Relaxed structures from a DFT study of the aqueous equilibrium [Cu(C3H4N2)(H2O)4]²⁺ + C3H4N2 ⇌ [Cu(C3H4N2)2(H2O)3]²⁺ + H2O; ligand, in any protonation state: imidazole

They can include metastable forms and fragments. Learned potentials proposed many of the starting structures.

A dissolved species (6 C, 1 Cu, 16 H, 4 N and 4 O atoms, charge +2, doublet), relaxed in B3LYP-D4 in a continuum of water:
31
pbc="F F F"
Cu -0.829 -0.535 -0.074
C 1.842 1.004 2.733
C 1.109 1.08 1.577
N 0.391 -0.092 1.432
C 0.681 -0.863 2.473
N 1.556 -0.229 3.277
H 2.526 1.703 3.207
H 1.05 1.885 0.85
H 0.286 -1.856 2.668
C 1.139 1.866 -2.86
C 0.054 1.54 -2.087
N 0.334 0.371 -1.406
C 1.559 -0.004 -1.752
N 2.072 0.879 -2.631
H 1.326 2.694 -3.538
H -0.894 2.058 -1.973
H 2.088 -0.883 -1.392
O -2.131 -1.484 1.236
O -2.207 1.394 0.434
O 0.17 -2.694 -0.382
O -2.157 -1.035 -1.577
H 1.941 -0.607 4.142
H 2.997 0.818 -3.053
H -2.76 -0.834 1.593
H -2.68 -2.168 0.818
H -1.641 2.122 0.734
H -2.658 1.748 -0.349
H -0.417 -3.32 -0.834
H 0.376 -3.121 0.464
H -2.032 -0.529 -2.397
H -3.089 -0.907 -1.332

A dissolved species (6 C, 1 Cu, 14 H, 4 N and 3 O atoms, charge +2, doublet), relaxed in B3LYP-D4 in a continuum of water:
28
pbc="F F F"
Cu 0.351 -1.048 0.216
C 1.498 2.926 0.544
C 0.966 1.857 -0.129
N 1.035 0.745 0.689
C 1.589 1.129 1.835
N 1.88 2.442 1.776
H 1.636 3.966 0.262
H 0.544 1.809 -1.129
H 1.786 0.498 2.698
C -3.336 0.831 -0.193
C -2.216 0.486 0.519
N -1.416 -0.308 -0.28
C -2.03 -0.439 -1.451
N -3.193 0.238 -1.428
H -4.202 1.434 0.064
H -1.932 0.751 1.534
H -1.665 -0.998 -2.31
O 1.966 -1.913 1.142
O -0.397 -2.953 0.102
O 1.245 -1.147 -1.885
H 2.107 -2.855 0.948
H 0.187 -3.603 -0.322
H 2.034 -0.589 -1.971
H -3.853 0.299 -2.202
H 2.312 2.982 2.525
H 1.539 -2.033 -2.151
H -1.25 -3.028 -0.356
H 2.815 -1.479 0.952

A dissolved species (6 C, 1 Cu, 12 H, 4 N and 2 O atoms, charge +2, doublet), relaxed in B3LYP-D4 in a continuum of water:
25
pbc="F F F"
Cu -0.122 -1.05 0.762
C 2.414 0.538 -2.098
C 1.773 0.567 -0.888
N 1.042 -0.599 -0.753
C 1.229 -1.318 -1.858
N 2.054 -0.655 -2.687
H 3.082 1.245 -2.582
H 1.784 1.332 -0.116
H 0.793 -2.29 -2.075
C -2.058 2.503 -0.114
C -1.556 1.273 -0.452
N -1.023 0.693 0.685
C -1.191 1.552 1.688
N -1.813 2.654 1.233
H -2.557 3.269 -0.702
H -1.541 0.772 -1.415
H -0.88 1.406 2.72
O -1.246 -1.555 2.359
O 0.716 -2.88 0.867
H 1.651 -2.92 0.601
H -2.135 -1.16 2.372
H 2.358 -0.987 -3.601
H -1.373 -2.501 2.542
H 0.661 -3.354 1.715
H -2.06 3.464 1.8

A dissolved species (6 C, 1 Cu, 16 H, 4 N and 4 O atoms, charge +2, doublet), relaxed in B3LYP-D4 in a continuum of water:
31
pbc="F F F"
Cu 0.958 -0.062 -0.197
C -0.8 2.67 2.428
C 0.245 1.883 2.015
N -0.132 1.217 0.866
C -1.376 1.588 0.585
N -1.807 2.467 1.509
H -0.914 3.341 3.275
H 1.227 1.752 2.46
H -1.976 1.245 -0.255
C -2.258 -2.326 -1.596
C -1.187 -1.489 -1.784
N -0.595 -1.25 -0.559
C -1.29 -1.921 0.353
N -2.3 -2.581 -0.244
H -2.978 -2.751 -2.29
H -0.808 -1.048 -2.702
H -1.093 -1.944 1.421
O 0.698 1.285 -2.195
O 1.663 -1.237 1.771
O 2.638 1.125 0.084
O 2.186 -1.333 -1.273
H 1.713 -1.969 -1.835
H 0.758 0.763 -3.01
H 2.466 -1.758 1.614
H 3.476 0.638 0.013
H 1.904 -0.629 2.487
H 2.677 1.803 -0.61
H -2.978 -3.173 0.233
H -2.726 2.905 1.521
H 2.804 -0.873 -1.865
H -0.195 1.663 -2.218

A dissolved species with 12 outer waters (6 C, 1 Cu, 40 H, 4 N and 16 O atoms, charge +2, doublet), relaxed in B3LYP-D4 in a continuum of water:
67
pbc="F F F"
Cu -0.002 0.867 0.11
C 2.59 3.031 2.534
C 1.775 2.879 1.44
N 1.27 1.594 1.445
C 1.776 0.981 2.511
N 2.577 1.821 3.19
H 3.171 3.878 2.891
H 1.521 3.594 0.662
H 1.582 -0.046 2.808
C 1.676 2.659 -3.269
C 0.622 2.38 -2.437
N 1.077 1.589 -1.401
C 2.374 1.39 -1.597
N 2.767 2.023 -2.719
H 1.745 3.241 -4.184
H -0.417 2.688 -2.512
H 3.039 0.813 -0.959
O -0.835 -0.302 1.556
O -1.544 2.569 0.271
O 0.479 -2.46 -1.046
O -1.122 -0.151 -1.208
H 3.097 1.589 4.057
H 3.714 2.024 -3.093
H -1.047 0.18 2.405
H -1.637 -0.843 1.328
H -1.462 2.982 1.161
H -2.44 2.201 0.243
H -0.076 -1.653 -1.111
H 0.699 -2.526 -0.083
H -1.023 -0.038 -2.191
H -2.107 -0.159 -1.05
O -3.793 -0.294 -1.012
H -3.799 -0.938 -1.753
H -3.772 -0.852 -0.206
O 1.418 -0.684 -4.683
H 1.478 -1.283 -5.442
H 1.901 -1.145 -3.949
O 4.03 1.255 5.553
H 4.619 0.487 5.481
H 3.475 1.063 6.325
O 0.788 -2.613 1.681
H 0.264 -1.791 1.792
H 0.138 -3.346 1.776
O -1.09 3.598 2.814
H -0.161 3.884 2.846
H -1.6 4.338 3.18
O 2.656 -1.881 -2.572
H 1.897 -2.137 -1.987
H 3.085 -2.717 -2.811
O -2.052 -3.635 -0.912
H -1.11 -3.366 -1.006
H -2.488 -3.212 -1.687
O -3.087 -2.104 -3.048
H -2.384 -1.54 -3.445
H -3.575 -2.482 -3.795
O -2.938 -1.917 1.028
H -3.286 -2.397 1.794
H -2.627 -2.607 0.385
O -1.113 -0.272 -3.865
H -0.192 -0.436 -4.209
H -1.439 0.504 -4.345
O -1.338 1.033 3.808
H -1.293 1.98 3.539
H -2.242 0.904 4.134
O -1.009 -4.767 1.637
H -1.652 -4.837 2.359
H -1.546 -4.582 0.844

A dissolved species with 12 outer waters (6 C, 1 Cu, 38 H, 4 N and 15 O atoms, charge +2, doublet), relaxed in B3LYP-D4 in a continuum of water:
64
pbc="F F F"
Cu 0.423 0.159 1.236
C 2.364 3.798 1.809
C 1.744 2.849 1.037
N 1.389 1.787 1.844
C 1.776 2.083 3.078
N 2.369 3.292 3.091
H 2.793 4.766 1.565
H 1.533 2.857 -0.028
H 1.647 1.459 3.959
C -2.659 2.814 0.347
C -1.692 2.303 1.175
N -1.064 1.26 0.523
C -1.634 1.148 -0.672
N -2.6 2.072 -0.811
H -3.369 3.626 0.479
H -1.408 2.608 2.179
H -1.371 0.424 -1.438
O 1.695 -1 2.314
O -0.714 -1.526 1.052
O 1.553 -0.138 -0.728
H 1.728 -1.911 1.941
H -0.146 -2.335 1.016
H 1.313 0.52 -1.426
H -3.204 2.168 -1.65
H 2.756 3.749 3.914
H 1.483 -1.035 -1.132
H -1.368 -1.602 0.305
H 2.636 -0.666 2.332
O 1.285 -3.342 0.983
H 1.476 -3.269 0.014
H 1.282 -4.284 1.206
O -2.592 -2.091 -0.765
H -3.137 -1.551 -1.379
H -3.223 -2.515 -0.13
O -4.103 -3.195 1.228
H -5.033 -2.925 1.269
H -3.659 -2.717 1.97
O -4.257 1.962 -3.086
H -3.832 2.195 -3.926
H -4.258 0.978 -3.062
O 1.149 1.905 -2.49
H 2.049 2.303 -2.391
H 1.069 1.685 -3.43
O -4.18 -0.8 -2.704
H -3.923 -1.268 -3.515
H -5.088 -1.101 -2.532
O 3.671 2.866 -1.918
H 3.937 2.103 -1.352
H 4.298 2.864 -2.657
O -2.609 -1.786 3.075
H -1.851 -1.674 2.456
H -2.264 -2.322 3.805
O -0.986 -3.53 -2.432
H -1.124 -4.481 -2.307
H -1.613 -3.089 -1.804
O 1.455 -2.723 -1.635
H 0.58 -3.046 -1.986
H 2.127 -3.015 -2.269
O 4.196 -0.045 2.314
H 4.87 -0.726 2.457
H 4.284 0.212 1.362
O 4.123 0.612 -0.345
H 4.704 0.016 -0.842
H 3.202 0.264 -0.493
